Relaxed structures: P63mc GaN(10-10) on I41/amd TaBO4(110)

3 cells of GaN(10-10) on 2 of TaBO4(110), with [0001] along [1-1-1]; the film is strained by +2.3% and −4.9% in the plane and +1.0% along its normal. The learned potential PET-MAD placed the film on the substrate, for up to three pairs of terminations. DFT then relaxed up to 6 Å on each side of the interface, with the rest of the substrate held and the rest of the film rigid, and the same atoms of each slab alone.

The strained slab of P63mc GaN(10-10) alone (42 Ga and 42 N atoms), relaxed in r2SCAN+rVV10:
84
Lattice="5.1734 0 0 0.6449 9.3033 0 0 0 30.72" pbc="T T F"
N 0.566 2.735 6.541
N 0.781 5.836 6.541
N 0.996 8.937 6.541
Ga 2.35 2.757 6.818
Ga 2.565 5.858 6.818
Ga 2.78 8.959 6.818
Ga 5.013 1.219 7.389
Ga 5.228 4.32 7.389
Ga 5.443 7.421 7.389
N 3.075 1.158 7.491
N 3.29 4.259 7.491
N 3.505 7.36 7.491
N 0.46 1.183 9.31
N 0.674 4.284 9.31
N 0.889 7.385 9.31
Ga 2.39 1.206 9.371
Ga 2.605 4.307 9.371
Ga 2.82 7.408 9.371
N 3.165 2.724 10.279
Ga 5.116 2.764 10.251
N 3.38 5.825 10.279
Ga 5.331 5.865 10.251
N 3.595 8.926 10.279
Ga 5.545 8.966 10.251
N 0.569 2.731 12.095
Ga 2.514 2.758 12.105
N 0.784 5.832 12.095
Ga 2.729 5.859 12.105
N 0.999 8.933 12.095
Ga 2.944 8.96 12.105
Ga 4.993 1.21 13.049
Ga 5.208 4.311 13.049
Ga 5.423 7.412 13.049
N 3.048 1.179 13.06
N 3.263 4.28 13.06
N 3.478 7.382 13.06
N 0.462 1.181 14.879
Ga 2.407 1.208 14.889
N 0.676 4.282 14.879
Ga 2.622 4.309 14.889
N 0.891 7.383 14.879
Ga 2.837 7.41 14.889
N 3.155 2.73 15.844
Ga 5.101 2.76 15.833
N 3.37 5.831 15.844
Ga 5.316 5.861 15.833
N 3.585 8.932 15.844
Ga 5.531 8.962 15.833
N 0.569 2.731 17.663
Ga 2.514 2.758 17.674
N 0.784 5.832 17.663
Ga 2.729 5.859 17.674
N 0.999 8.933 17.663
Ga 2.944 8.96 17.674
N 3.048 1.179 18.628
Ga 4.993 1.21 18.617
N 3.263 4.28 18.628
Ga 5.208 4.311 18.617
N 3.478 7.382 18.628
Ga 5.423 7.412 18.617
N 0.471 1.175 20.445
N 0.686 4.276 20.445
N 0.901 7.377 20.445
Ga 2.421 1.211 20.467
Ga 2.636 4.312 20.467
Ga 2.851 7.413 20.467
Ga 5.083 2.759 21.346
Ga 5.298 5.86 21.346
Ga 5.513 8.961 21.346
N 3.151 2.732 21.413
N 3.366 5.833 21.413
N 3.581 8.934 21.413
N 0.593 2.715 23.23
N 0.808 5.816 23.23
N 1.023 8.917 23.23
Ga 2.53 2.767 23.324
Ga 2.745 5.868 23.324
Ga 2.96 8.969 23.324
Ga 4.824 1.214 23.892
Ga 5.039 4.315 23.892
Ga 5.254 7.416 23.892
N 3.041 1.181 24.183
N 3.256 4.283 24.183
N 3.471 7.384 24.183
